Relaxed structures: amorphous SiO2/HfO2 with an oxide layer of 50% B and 50% Na

Each slab has the added oxide between SiO2 below and HfO2 above. Learned potentials melted, quenched and relaxed it. DFT then relaxed only its middle, for up to 12 steps.

A slab (B4Hf24Na4O104Si24), relaxed in r2SCAN:
160
Lattice="10.5 0 0 0 10.5 0 0 0 29" pbc="T T F"
O 7.487 4.775 5.466
O 4.785 4.361 5.575
O 6.222 2.207 5.738
O 2.153 3.563 5.935
O 9.976 4.324 5.9
O 9.567 6.902 5.931
Si 6.265 3.812 6.024
O 0.274 1.742 6.225
Si 8.825 5.439 6.229
O 1.538 8.068 6.151
O 9.984 9.557 6.32
O 6.051 10.086 6.298
O 8.296 1.01 6.392
Si 0.625 3.317 6.47
Si 3.409 4.463 6.458
O 2.889 5.972 6.48
O 4.306 8.141 6.555
Si 6.728 1.001 6.722
Si 10.488 8.053 6.669
Si 9.77 0.587 6.813
Si 2.859 7.511 6.92
Si 5.507 8.925 7.301
O 6.395 3.799 7.645
O 8.242 5.737 7.715
O 6.797 7.999 7.739
O 0.604 3.731 8.024
O 3.838 4.085 7.992
O 0.049 7.833 8.321
O 9.853 0.628 8.42
O 6.477 1.127 8.35
Si 7.15 6.618 8.533
O 2.609 7.785 8.504
O 4.895 9.647 8.62
Si 5.287 4.387 8.654
O 5.663 5.964 8.72
Si 5.782 0.186 9.485
Si 0.495 0.639 9.617
O 1.447 1.916 9.559
Si 1.109 3.546 9.578
O 8.211 6.961 9.744
Si 9.695 7.668 9.742
O 1.372 9.752 9.722
Si 1.844 8.184 9.866
O 5.448 3.736 10.113
O 10.143 3.821 10.33
O 2.181 4.418 10.288
O 6.87 9.799 10.325
O 0.583 7.192 10.452
O 4.898 0.921 10.645
O 9.333 8.991 10.597
O 10.232 0.785 11.069
O 2.759 7.933 11.153
O 7.801 3.276 11.29
O 4.987 8.359 11.425
Si 6.266 3.729 11.492
Si 9.227 3.966 11.597
Si 6.39 9.06 11.697
Na 1.798 5.899 11.826
Si 9.805 9.932 11.803
O 8.909 5.536 12.048
B 3.856 7.79 11.98
O 6.301 5.268 12.066
O 7.383 7.853 12.151
Si 5.113 1.074 12.264
O 5.624 2.61 12.49
Si 7.521 6.273 12.509
O 6.094 10.325 12.724
O 9.904 3.248 12.89
O 0.343 9.202 12.887
O 3.827 0.919 13.223
O 3.781 7.169 13.153
O 8.86 10.208 13.151
O 1.455 1.708 13.764
B 9.898 9.587 13.867
Si 0.406 2.879 14.085
O 7.476 6.377 14.124
Si 2.709 0.845 14.381
O 1.09 4.345 14.506
Na 3.256 5.594 14.563
O 0.802 6.671 14.744
O 2.471 9.785 14.793
Na 4.64 8.303 14.942
O 6.997 4.219 15.01
B 6.795 5.582 14.989
B 0.386 5.437 15.069
O 10.059 9.408 15.185
O 9.996 2.403 15.335
Hf 1.313 8.383 15.699
O 3.061 1.573 15.805
O 5.997 6.19 15.912
Hf 8.519 3.543 16.03
O 9.835 5.215 15.961
O 2.921 7.184 16.348
Na 9.797 0.66 16.83
O 8.056 2.196 17.34
O 0.412 7.718 17.447
O 1.351 10.019 17.413
Hf 2.905 0.738 17.59
O 4.436 10.07 17.596
O 4.546 4.726 17.706
O 8.123 4.708 17.755
O 1.192 5.119 17.915
Hf 6.313 5.931 17.875
Hf 3.031 6.161 18.031
Hf 9.781 6.14 18.115
O 7.888 7.288 18.065
O 4.971 7.234 18.461
O 2.85 2.435 18.747
O 10.091 2.414 19.004
Hf 8.122 3.132 19.146
Hf 0.983 8.869 19.152
Hf 4.463 8.988 19.239
O 6.248 2.347 19.321
Hf 4.657 3.484 19.309
Hf 1.11 3.613 19.285
O 2.638 7.695 19.254
Hf 8.241 8.777 19.39
O 9.731 10.078 19.568
O 9.835 4.843 19.728
O 6.289 4.912 19.705
O 9.891 7.521 19.661
O 6.392 9.629 19.688
O 2.759 10.198 19.697
O 2.923 4.827 19.802
O 1.08 3.654 21.377
O 4.582 3.651 21.375
O 8.077 3.653 21.374
O 1.084 8.904 21.381
O 4.577 8.902 21.375
O 8.079 8.902 21.378
O 1.079 0.931 21.573
O 4.578 0.93 21.574
O 8.079 0.929 21.571
O 1.08 6.182 21.571
O 4.58 6.179 21.569
O 8.08 6.181 21.572
Hf 2.829 5.067 21.858
Hf 6.329 5.067 21.858
Hf 9.829 5.069 21.859
Hf 2.828 10.317 21.863
Hf 6.327 10.317 21.859
Hf 9.829 10.319 21.862
Hf 1.079 2.404 22.962
Hf 4.579 2.405 22.962
Hf 8.078 2.405 22.959
Hf 1.081 7.653 22.963
Hf 4.58 7.654 22.959
Hf 8.08 7.654 22.962
O 2.83 3.7 23.333
O 6.329 3.701 23.336
O 9.826 3.701 23.333
O 2.833 8.949 23.339
O 9.828 8.95 23.337
O 6.327 8.95 23.334
O 2.827 1.258 23.388
O 6.329 1.259 23.384
O 9.829 1.26 23.386
O 2.831 6.506 23.384
O 6.33 6.508 23.384
O 9.831 6.508 23.386

A slab (B4Hf24Na4O104Si24), relaxed in r2SCAN:
160
Lattice="10.5 0 0 0 10.5 0 0 0 28" pbc="T T F"
O 8.751 1.072 5.217
O 0.899 1.515 5.333
O 9.747 3.645 5.424
O 7.981 8.925 5.494
O 6.188 0.344 5.694
O 3.649 1.097 5.748
O 9.071 6.394 5.701
Si 9.928 2.061 5.804
Si 7.746 10.481 5.934
O 7.373 4.471 6.073
Si 8.949 4.845 6.206
Si 2.13 1.106 6.332
Si 8.864 7.868 6.376
Si 5.07 1.144 6.547
O 10.311 8.581 6.455
O 5.533 2.681 6.713
O 1.906 10.106 6.908
Si 6.373 3.944 7.223
O 9.815 1.931 7.433
O 8.029 0.079 7.54
O 2.064 2.247 7.465
O 5.334 5.141 7.564
Si 0.784 9.171 7.592
O 9.45 4.824 7.763
O 8.181 7.773 7.861
O 4.922 0.519 8.047
O 1.421 7.861 8.277
Si 9.256 0.728 8.372
O 7.304 3.575 8.517
O 10.433 10.126 8.604
O 3.167 4.187 8.714
Si 4.35 5.271 8.833
Si 2.384 2.801 8.929
O 3.718 6.763 8.912
Si 8.501 4.579 9.077
Si 7.584 7.52 9.311
O 6.038 7.948 9.431
Si 2.27 7.219 9.478
Si 4.444 0.625 9.576
O 7.824 5.951 9.629
O 3.222 1.653 9.704
O 1.008 2.93 9.731
O 8.751 1.195 9.814
O 4.125 9.602 10.057
O 5.15 5.051 10.227
O 1.548 5.958 10.261
O 9.332 4.118 10.401
O 8.239 8.481 10.407
O 5.578 1.191 10.595
Si 5.176 8.523 10.679
O 2.127 8.155 10.84
Si 0.151 3.348 11.011
Si 9.057 0.933 11.39
O 10.166 7.272 11.374
Si 1.23 6.957 11.569
O 4.654 7.285 11.568
Si 9.19 8.513 11.711
O 9.783 10.026 11.667
Si 4.981 5.648 11.756
O 6.025 9.413 11.782
O 10.051 2.107 11.861
Si 6.123 0.528 11.964
O 1.036 4.168 12.076
O 7.637 1.03 12.184
O 3.581 5.022 12.294
Na 8.455 5.479 12.387
O 3.005 2.528 12.702
O 6.22 5.479 12.716
Si 2.454 4.059 12.918
O 1.525 6.771 13.118
O 8.58 8.181 13.134
O 5.166 0.934 13.251
Na 6.381 7.866 13.554
Si 3.655 1.491 13.743
O 2.648 0.221 13.921
Na 2.907 8.402 13.858
O 0.467 9.882 14.279
O 2.133 4.397 14.448
O 9.598 5.309 14.402
O 7.388 10.011 14.684
B 1.52 0.05 14.785
O 4.717 7.911 14.902
Na 5.98 4.546 15.029
Hf 0.969 5.96 14.978
Hf 9.199 9.199 14.973
O 4.033 2.178 15.136
B 8.911 6.039 15.336
Hf 6.139 0.725 15.633
O 9.512 7.277 15.597
O 6.782 2.522 15.958
O 1.625 7.545 15.983
O 1.641 0.521 16.062
O 7.876 5.57 16.066
B 4.742 7.343 16.078
O 4.628 6 16.394
O 9.656 10.108 16.645
O 4.477 0.404 16.844
O 0.823 5.297 16.928
Hf 2.971 1.978 16.969
O 7.306 0.393 17.176
O 5.002 8.158 17.249
O 7.541 7.867 17.544
O 1.014 2.438 17.619
O 3.427 3.667 17.786
Hf 7.413 2.427 17.9
Hf 1.073 7.381 17.896
Hf 0.653 0.129 18.029
O 8.992 3.827 18.143
O 6.36 4.251 18.092
Hf 7.871 5.698 18.089
B 6.201 7.972 18.109
Hf 4.441 5.225 18.235
O 2.247 9.053 18.189
Hf 0.409 4.143 18.425
Hf 8.247 9.658 18.436
Hf 4.153 9.782 18.438
O 10.159 8.855 18.59
O 2.747 0.939 18.712
O 9.421 1.039 18.798
O 9.773 6.257 18.756
O 2.661 6.369 18.767
O 6.059 6.636 18.797
O 6.032 1.575 18.923
O 6.14 9.114 18.955
O 0.876 5.176 20.425
O 4.368 5.168 20.422
O 7.87 5.17 20.42
O 0.869 10.425 20.42
O 4.37 10.42 20.418
O 7.874 10.419 20.419
O 4.371 2.446 20.615
O 7.873 2.446 20.614
O 0.872 2.453 20.611
O 0.873 7.702 20.614
O 4.371 7.695 20.617
O 7.873 7.696 20.615
Hf 2.619 1.335 20.9
Hf 6.121 1.333 20.902
Hf 9.623 1.334 20.904
Hf 2.621 6.583 20.909
Hf 6.121 6.582 20.906
Hf 9.624 6.585 20.904
Hf 0.873 3.919 22.006
Hf 4.371 3.918 22.006
Hf 7.872 3.917 22.004
Hf 0.873 9.171 22.004
Hf 4.373 9.169 22.002
Hf 7.874 9.169 22.003
O 2.62 2.769 22.43
O 6.122 2.769 22.428
O 9.624 2.77 22.432
O 2.622 5.212 22.385
O 6.12 5.211 22.378
O 9.619 5.211 22.376
O 2.622 8.023 22.433
O 6.122 8.02 22.429
O 9.623 8.02 22.431
O 2.62 10.464 22.373
O 6.121 10.461 22.375
O 9.62 10.462 22.379

A slab (B4Hf24Na4O104Si24), relaxed in r2SCAN:
160
Lattice="10.5 0 0 0 10.5 0 0 0 29" pbc="T T F"
O 8.5 3.417 5.163
O 6.526 1.433 5.682
Si 7.221 2.867 6.083
O 3.839 0.305 6.251
O 5.876 3.805 6.296
Si 5.399 0.698 6.648
Si 9.366 3.855 6.553
O 9.153 5.465 6.705
O 0.466 3.497 6.773
O 6.089 9.77 6.916
O 1.533 9.385 7.103
Si 2.679 0.043 7.399
O 8.234 2.994 7.435
O 3.312 3.668 7.396
O 7.688 7.738 7.493
O 1.906 1.447 7.631
Si 4.943 3.433 7.606
Si 1.785 3.06 7.698
O 5.182 1.82 7.838
Si 8.811 6.591 7.826
O 10.291 7.312 8.018
Si 6.584 8.789 8.083
Si 1.046 8.331 8.281
O 2.461 7.602 8.725
O 5.242 8.067 8.706
O 3.459 9.999 8.745
O 5.672 4.279 8.786
O 8.081 5.749 9.024
O 7.314 9.8 9.132
O 1.367 3.552 9.194
Si 3.756 8.474 9.277
O 0.505 9.265 9.495
Si 6.784 5.014 9.792
O 3.453 4.34 10.389
Si 2.005 3.689 10.641
O 5.688 5.924 10.602
Si 7.801 9.839 10.694
O 3.751 8.739 10.871
O 7.463 4.172 11.032
O 9.042 8.869 11.024
Si 0.143 9.075 11.03
O 8.296 0.817 11.12
O 2.134 2.126 11.135
Na 3.986 0.533 11.181
Si 4.334 5.343 11.33
O 1.041 4.537 11.605
O 0.755 7.764 11.705
O 6.611 9.391 11.69
O 3.388 6.53 11.765
O 0.815 10.348 11.76
Si 1.207 1.336 12.243
O 10.263 2.067 12.378
Si 3.765 8.066 12.444
O 4.652 4.292 12.539
Si 8.817 1.348 12.572
Si 7.785 4.039 12.644
O 7.749 2.454 13.024
O 9.271 4.563 13.002
O 5.245 7.569 12.98
Si 0.399 4.693 13.093
Si 6.475 8.6 13.115
O 4.009 9.74 13.071
Si 1.031 7.627 13.304
O 2.147 1.329 13.511
O 2.579 7.881 13.599
O 8.956 0.176 13.679
B 5.321 4.347 13.746
O 6.677 4.652 13.685
O 0.563 6.167 13.741
O 7.729 7.759 13.652
O 1.27 3.817 14.133
O 0.174 8.712 14.117
O 6.18 9.647 14.374
Si 4.615 10.24 14.491
O 4.482 1.323 14.714
Hf 2.941 2.719 14.689
O 4.591 4.018 14.84
Si 9.899 9.947 14.803
O 0.436 0.46 15.474
Hf 7.661 7.697 15.634
O 4.068 9.474 15.868
O 9.017 9.232 15.98
O 9.11 6.553 16.136
Na 0.25 4.745 16.186
O 2.101 2.511 16.448
O 6.049 6.985 16.526
Na 3.572 6.953 16.74
Na 5.514 2.758 16.76
B 4.366 9.883 17.149
Hf 0.88 0.98 17.33
Hf 10.067 7.804 17.442
O 4.81 0.626 17.478
O 1.06 6.497 17.474
O 9.638 1.586 17.774
B 2.372 3.124 17.919
O 3.611 3.806 17.921
O 0.768 9.545 17.959
O 7.428 4.735 18.139
O 8.032 7.914 18.166
O 4.112 9.034 18.208
O 7.84 0.097 18.308
O 1.219 3.911 18.254
Hf 6.502 6.464 18.397
B 8.53 1.239 18.522
O 2.402 1.75 18.647
O 4.492 6.289 18.872
Hf 4.251 0.839 19.413
Hf 0.98 5.618 19.365
O 10.257 7.441 19.426
O 8.142 2.107 19.485
O 5.123 2.502 19.668
Hf 4.322 4.335 19.741
Hf 7.659 9.278 19.776
Hf 7.963 3.967 19.89
O 2.268 7.441 19.979
O 6.23 7.766 19.975
Hf 4.185 8.111 20.007
Hf 0.915 9.005 19.978
O 9.66 4.949 20.246
O 2.753 10.06 20.333
O 5.84 10.253 20.303
O 2.554 4.894 20.417
O 6.199 4.988 20.377
O 9.573 9.939 20.367
O 0.821 3.7 22.018
O 4.319 3.692 22.02
O 7.815 3.696 22.022
O 0.82 8.949 22.019
O 4.321 8.944 22.011
O 7.82 8.947 22.015
O 0.821 0.976 22.205
O 4.322 0.971 22.213
O 7.822 0.975 22.208
O 0.819 6.226 22.216
O 4.32 6.218 22.207
O 7.821 6.222 22.209
Hf 2.567 5.107 22.501
Hf 6.07 5.103 22.501
Hf 9.571 5.11 22.503
Hf 2.57 10.358 22.497
Hf 6.072 10.357 22.497
Hf 9.572 10.359 22.497
Hf 0.822 2.443 23.599
Hf 4.321 2.441 23.604
Hf 7.821 2.441 23.603
Hf 0.821 7.696 23.604
Hf 4.321 7.691 23.594
Hf 7.821 7.694 23.598
O 2.569 1.293 24.026
O 6.074 1.294 24.025
O 9.572 1.293 24.026
O 2.567 3.735 23.976
O 6.066 3.736 23.98
O 9.572 3.735 23.973
O 2.573 6.545 24.027
O 6.07 6.545 24.021
O 9.568 6.546 24.032
O 2.573 8.986 23.97
O 6.07 8.986 23.969
O 9.57 8.988 23.971

A slab (B4Hf24Na4O104Si24), relaxed in r2SCAN:
160
Lattice="10.5 0 0 0 10.5 0 0 0 28" pbc="T T F"
O 1.021 2.878 5.194
O 8.848 3.365 5.173
O 9.662 0.844 5.324
O 8.934 8.699 5.321
O 3.728 3.622 5.359
O 1.872 5.429 5.38
O 8.555 5.945 5.403
O 5.6 1.878 5.662
Si 10.038 2.383 5.713
O 6.349 4.383 5.655
Si 2.183 3.877 5.789
Si 7.954 4.515 5.92
O 3.03 7.819 6.008
Si 5.149 3.364 6.107
Si 9.135 7.288 6.122
Si 8.817 10.15 6.056
O 4.617 9.996 6.176
O 7.244 10.468 6.173
Si 1.817 6.752 6.336
O 0.26 7.228 6.3
Si 5.798 0.552 6.552
Si 4.233 8.568 6.843
O 5.679 7.827 7.038
O 10.024 2.492 7.341
O 2.139 3.711 7.41
O 8.171 4.303 7.535
O 8.223 7.359 7.481
O 9.385 9.998 7.557
O 4.959 3.397 7.735
O 2.187 6.271 7.847
O 5.723 0.973 8.134
Si 6.803 7.678 8.207
Si 9.48 3.697 8.283
O 0.044 4.913 8.386
Si 1.66 4.864 8.442
O 3.749 8.803 8.357
O 1.15 9.013 8.354
Si 10.202 9.527 8.838
Si 5.468 2.4 8.904
O 6.304 6.462 9.193
O 6.89 8.97 9.178
Si 2.467 9.004 9.312
O 6.782 2.939 9.712
O 9.486 3.086 9.749
O 9.349 8.534 9.813
O 10.45 0.249 9.855
O 2.272 4.501 9.864
O 4.343 2.136 10.021
O 2.413 10.394 10.181
O 2.551 7.757 10.339
Si 7.909 8.928 10.531
Na 5.34 10.24 10.628
Si 6.327 6.473 10.819
Si 1.047 0.369 11.037
Si 9.968 3.016 11.285
Si 6.999 3.422 11.274
O 7.407 7.56 11.312
O 6.785 5.029 11.367
O 7.64 10.211 11.379
Si 2.055 4.384 11.465
O 4.854 6.883 11.476
O 0.529 1.815 11.591
Si 4.291 2.203 11.677
O 0.446 4.247 11.731
Si 3.235 7.147 11.666
O 8.457 3.016 11.953
O 3.076 3.258 12.022
O 5.793 2.755 12.101
O 2.531 5.778 12.092
O 4.13 0.781 12.305
O 1.121 9.993 12.374
O 2.951 8.146 12.898
Na 7.544 0.664 13.47
Si 1.604 8.907 13.488
O 0.277 8.011 13.7
Na 5.321 6.225 14.051
Na 3.689 0.82 14.411
O 5.156 3.994 14.527
O 7.457 6.898 14.663
O 9.851 5.228 14.791
B 3.79 4.066 14.892
O 2.169 9.545 14.86
O 3.264 5.325 14.959
Hf 9.559 7.163 14.994
O 7.143 2.677 15.058
O 7.671 9.212 15.075
O 3.152 2.9 15.185
B 6.177 3.561 15.343
B 7.048 8.006 15.326
B 10.136 4.416 15.817
O 0.739 7.172 16.304
O 0.907 4.28 16.376
O 6.197 7.988 16.458
O 9.195 3.848 16.656
O 6.188 4.038 16.676
Hf 2.343 5.962 16.676
O 3.785 0.663 16.813
O 6.514 0.693 16.821
O 1.253 0.81 16.75
O 8.959 7.858 16.838
O 9.019 0.735 16.873
O 3.42 7.701 16.912
Hf 2.45 9.587 16.87
Hf 2.535 2.377 17.078
Hf 7.713 2.366 17.097
Hf 7.786 9.577 17.175
O 3.315 4.284 17.415
Hf 5.033 7.883 18.218
O 1.036 9.287 18.246
Hf 10.436 0.718 18.315
Hf 10.356 7.539 18.288
Hf 5.209 0.671 18.366
Hf 5.043 4.05 18.381
Hf 10.408 4.222 18.408
O 1.098 2.548 18.535
O 1.242 5.899 18.467
O 6.37 2.43 18.639
O 6.365 9.407 18.64
O 4.679 6 18.737
O 3.812 9.475 18.748
O 3.852 2.321 18.783
O 9.077 2.464 18.808
O 9.172 5.878 18.829
O 9.106 9.483 18.819
O 5.046 0.689 20.485
O 10.293 0.686 20.465
O 5.044 4.187 20.484
O 10.294 4.181 20.469
O 5.047 7.683 20.483
O 10.294 7.687 20.467
O 2.518 0.685 20.672
O 7.765 0.682 20.669
O 2.52 4.181 20.675
O 7.765 4.184 20.662
O 2.521 7.686 20.674
O 7.766 7.682 20.659
Hf 8.883 2.433 20.947
Hf 8.884 5.933 20.947
Hf 8.882 9.432 20.946
Hf 3.636 2.433 20.97
Hf 3.637 5.934 20.967
Hf 3.635 9.436 20.966
Hf 1.042 0.683 22.055
Hf 6.301 0.681 22.066
Hf 1.046 4.18 22.057
Hf 6.301 4.183 22.064
Hf 1.045 7.684 22.055
Hf 6.303 7.68 22.062
O 5.007 2.437 22.444
O 10.251 2.432 22.422
O 5.006 5.934 22.443
O 10.252 5.934 22.421
O 5.005 9.436 22.438
O 10.25 9.438 22.42
O 2.193 2.43 22.491
O 7.449 2.434 22.48
O 2.192 5.933 22.484
O 7.45 5.933 22.478
O 2.191 9.433 22.488
O 7.449 9.427 22.48

A slab (B4Hf24Na4O104Si24), relaxed in r2SCAN:
160
Lattice="10.5 0 0 0 10.5 0 0 0 29" pbc="T T F"
O 0.058 4.29 5.438
O 0.013 8.662 5.43
O 9.067 2.102 5.547
O 8.322 10.027 5.509
O 1.52 6.485 5.681
O 8.272 7.332 5.704
O 6.614 1.457 5.828
O 2.605 4.09 5.803
O 2.578 8.879 5.77
O 8.034 4.657 5.9
Si 9.26 3.594 6.107
Si 9.034 8.709 6.08
Si 8.101 0.973 6.183
Si 1.323 4.971 6.178
Si 1.286 8.006 6.158
O 4.821 10.1 6.193
O 4.25 2.17 6.287
O 4.728 7.453 6.324
O 4.949 4.838 6.626
Si 3.943 8.838 6.62
Si 5.319 1.043 6.683
Si 3.852 3.66 6.716
Si 8.076 6.075 6.707
Si 5.199 6.271 7.33
O 6.773 6.34 7.591
O 9.481 3.463 7.724
O 9.126 8.83 7.704
O 8.233 0.871 7.806
O 1.112 4.947 7.806
O 9.29 6.03 7.789
O 1.049 8.034 7.771
O 3.565 8.89 8.199
O 5.707 0.946 8.274
O 3.523 3.583 8.276
Si 10.117 4.784 8.428
Si 10.39 8.672 8.707
O 4.507 6.543 8.778
Si 7.152 0.854 9.025
O 1.491 1.993 9.052
O 0.334 10.157 9.111
Si 3.556 7.694 9.386
Si 2.692 3.029 9.53
O 7.474 2.238 9.907
O 2.193 6.958 9.948
Si 0.675 0.943 9.963
O 9.962 4.801 9.971
O 9.963 7.845 9.993
O 7.068 10.223 10.189
O 2.204 4.338 10.278
O 9.918 1.718 10.537
O 3.491 2.204 10.733
O 4.271 8.241 10.741
Si 8.558 2.321 11.15
Si 2.138 5.724 11.075
Na 4.737 10.396 11.127
O 1.638 0.48 11.199
Si 9.774 5.081 11.547
Si 9.705 7.918 11.601
Si 7.511 10.206 11.815
O 8.904 3.731 11.907
O 9.009 6.461 11.914
O 8.633 9.072 11.941
Si 2.607 1.609 12
O 0.802 5.481 11.988
O 3.423 6.018 11.998
O 8.031 1.205 12.209
Si 4.25 7.418 12.235
O 0.567 8.35 12.309
O 1.7 2.684 12.788
O 5.714 7.113 12.761
O 6.323 9.818 12.788
O 3.399 0.593 12.933
O 3.412 8.386 13.195
Hf 1.777 9.586 13.26
O 0.663 0.773 13.755
B 0.829 2.128 13.78
Hf 6.736 8.13 14.184
Na 4.921 0.553 14.638
O 8.65 7.813 14.62
O 0.221 2.948 14.651
O 1.458 8.969 15.044
O 8.298 4.451 15.057
Na 9.654 0.199 15.543
O 6.18 9.453 15.532
O 5.183 4.082 15.643
O 0.169 6.221 15.59
O 6.099 6.9 15.664
Na 2.414 6.684 15.762
Hf 10.006 4.318 15.924
Si 9.495 7.338 15.949
B 5.407 2.944 16.335
Hf 6.844 5.077 16.282
B 1.499 9.403 16.354
O 4.512 1.914 16.504
O 1.294 0.224 16.638
O 9.844 8.686 16.777
O 8.551 6.386 16.897
O 6.665 2.856 16.952
O 1.977 8.485 17.235
O 2.76 4.992 17.309
Hf 5.895 8.437 17.255
O 1.056 3.266 17.392
O 9.048 3.952 17.698
O 9.312 1.049 17.778
B 1.962 4.113 17.974
O 4.505 9.778 17.95
O 4.454 7.194 18.091
Hf 0.792 1.291 18.23
O 6.535 5.636 18.22
O 7.465 8.749 18.274
Hf 4.491 1.469 18.459
Hf 7.853 2.169 18.56
Hf 3.096 8.533 18.825
Hf 9.382 8.945 18.835
Hf 4.035 5.345 18.913
Hf 8.551 5.598 18.883
O 6.295 0.899 19.066
O 2.638 1.168 19.109
O 4.81 3.43 19.068
O 9.946 7.15 19.128
O 2.186 4.092 19.343
O 0.596 10.033 19.3
O 7.624 3.824 19.724
O 2.56 6.791 19.779
O 8.279 1.297 20.411
O 0.288 1.9 20.427
O 3.149 9.486 20.602
O 10.387 5.067 20.681
O 8.184 6.188 20.77
O 8.357 9.019 20.826
O 4.768 5.403 20.886
O 5.672 8.777 20.967
Hf 1.275 3.571 21.132
Hf 6.701 0.123 21.235
Hf 1.561 0.226 21.167
Hf 6.259 3.884 21.153
O 5.565 1.962 21.307
Hf 1.167 6.833 21.389
O 0.709 8.802 21.503
O 2.588 2.122 21.659
Hf 6.839 7.306 21.915
Hf 9.259 1.807 22.077
O 2.203 5.028 22.138
O 7.892 3.303 22.199
Hf 9.048 5.115 22.295
Hf 4.047 8.942 22.37
Hf 9.432 9.086 22.536
O 6.769 5.378 22.601
O 2.751 7.356 22.596
O 8.081 0.264 22.743
O 0.08 0.358 22.688
Hf 4.174 1.713 22.74
O 10.355 3.496 22.72
Hf 4.057 5.615 22.701
O 10.131 6.775 22.78
O 2.852 0.005 22.9
O 5.365 0.023 22.861
O 5.136 7.328 23.134
O 4.505 3.663 23.215
O 7.898 8.064 23.307

A slab (B4Hf24Na4O104Si24), relaxed in r2SCAN:
160
Lattice="10.5 0 0 0 10.5 0 0 0 28" pbc="T T F"
O 4.976 3.59 5.293
O 7.311 4.863 5.344
O 5.118 6.359 5.353
O 6.064 8.851 5.405
O 5.819 0.955 5.494
O 8.28 0.032 5.625
O 8.697 2.614 5.598
O 0.345 1.408 5.671
O 3.318 1.573 5.771
Si 5.746 4.946 5.809
Si 4.845 2.131 6.044
O 3.46 8.271 6.008
Si 6.719 10.214 6.029
O 9.864 5.05 6.102
Si 5.002 7.804 6.082
Si 9.296 1.217 6.175
Si 8.514 4.124 6.156
Si 1.825 1.175 6.349
O 1.703 10.051 6.354
O 1.164 7.209 6.56
Si 2.095 8.552 6.834
Si 0.31 5.913 7.134
O 5.679 4.941 7.442
O 1.847 2.175 7.637
O 5.481 2.404 7.554
O 7.958 3.794 7.653
O 5.318 7.782 7.682
O 6.62 9.999 7.667
O 9.252 0.925 7.804
O 1.253 4.799 7.866
Si 6.4 3.652 8.126
O 9.771 6.56 8.159
O 2.117 8.838 8.433
Si 1.799 3.466 8.615
Si 5.643 9.071 8.616
O 8.858 8.914 8.833
O 4.357 10.012 8.934
Si 9.005 0.009 9.127
Si 9.346 7.471 9.4
O 3.107 3.918 9.502
Si 2.902 9.661 9.57
O 6.509 3.583 9.697
O 0.827 2.795 9.809
O 10.38 0.217 9.946
O 2.378 0.65 10.013
O 6.287 8.633 10.004
O 7.859 0.659 10.113
O 8.225 6.508 10.115
O 0.13 7.736 10.349
Si 0.927 1.303 10.453
O 2.929 8.794 10.911
Si 3.364 4.561 11.01
O 3.2 6.167 10.953
Si 6.391 3.68 11.285
Si 7.058 8.673 11.426
O 8.657 8.781 11.428
O 4.864 4.134 11.525
Si 7.538 0.85 11.713
Si 7.978 6.231 11.714
Na 3.518 1.568 11.791
Si 2.765 7.465 11.844
O 6.628 2.189 11.89
O 7.47 4.706 11.919
Si 10.272 7.958 11.942
O 0.883 1.243 12.085
O 2.456 3.861 12.141
O 6.76 7.251 12.162
O 6.572 10.068 12.174
O 9.404 6.59 12.422
O 1.296 7.308 12.483
O 8.843 0.923 12.656
O 10.488 9.309 12.881
O 3.878 7.818 12.993
Si 10.354 0.419 13.102
O 3.571 1.923 13.907
O 3.763 5.699 13.951
B 4.334 6.919 13.979
Na 4.868 9.556 14.047
Hf 2.987 3.921 14.107
Na 0.07 6.053 14.307
O 0.132 0.654 14.65
B 4.721 2.039 14.658
O 8.348 6.717 14.833
Na 8.452 8.897 14.768
O 5.229 7.407 14.86
O 5.465 0.947 14.981
O 4.96 3.401 14.979
O 1.343 4.296 15.092
B 8.123 5.821 15.732
O 9.138 5.101 16.427
O 6.88 5.611 16.437
O 6.837 9.232 16.578
Hf 0.177 0.607 16.719
O 1.54 2.173 16.693
O 9.527 2.285 16.723
O 4.306 9.19 16.694
O 9.614 9.373 16.664
O 6.8 2.239 16.833
O 4.307 5.653 16.796
Hf 5.633 7.477 16.848
Hf 0.435 3.882 16.889
Hf 5.682 0.481 16.992
O 4.283 2.149 16.994
Hf 5.551 3.872 17.02
O 1.049 5.927 17.297
O 1.845 0.112 17.946
B 0.692 6.968 18.1
Hf 8.306 9.247 18.129
Hf 2.848 2.038 18.259
Hf 8.242 2.216 18.277
Hf 3.04 5.633 18.303
Hf 8.273 5.565 18.295
O 7.303 7.39 18.256
Hf 3.178 9.187 18.32
O 1.937 3.898 18.364
O 7.157 0.404 18.461
O 7.076 4.014 18.523
O 1.832 7.63 18.507
O 9.937 7.217 18.615
O 4.384 0.365 18.749
O 9.684 0.535 18.674
O 9.69 3.978 18.731
O 4.464 7.432 18.674
O 4.417 4.016 18.756
O 3.3 2.188 20.384
O 8.552 2.184 20.383
O 3.303 5.681 20.379
O 8.55 5.686 20.379
O 3.3 9.197 20.376
O 8.549 9.196 20.375
O 0.576 2.186 20.582
O 5.826 2.183 20.573
O 0.573 5.683 20.576
O 5.824 5.679 20.58
O 0.574 9.187 20.572
O 5.823 9.182 20.576
Hf 4.707 0.433 20.865
Hf 9.957 0.436 20.867
Hf 4.708 3.929 20.87
Hf 9.96 3.933 20.871
Hf 4.713 7.431 20.866
Hf 9.961 7.436 20.863
Hf 2.044 2.184 21.97
Hf 7.291 2.18 21.965
Hf 2.046 5.683 21.962
Hf 7.296 5.68 21.964
Hf 2.045 9.188 21.96
Hf 7.296 9.185 21.962
O 3.334 0.436 22.338
O 8.583 0.432 22.34
O 3.335 3.935 22.342
O 8.583 3.935 22.339
O 3.337 7.437 22.332
O 8.588 7.437 22.332
O 0.892 0.433 22.394
O 6.14 0.433 22.391
O 0.895 3.937 22.396
O 6.143 3.928 22.395
O 0.898 7.436 22.385
O 6.149 7.431 22.391
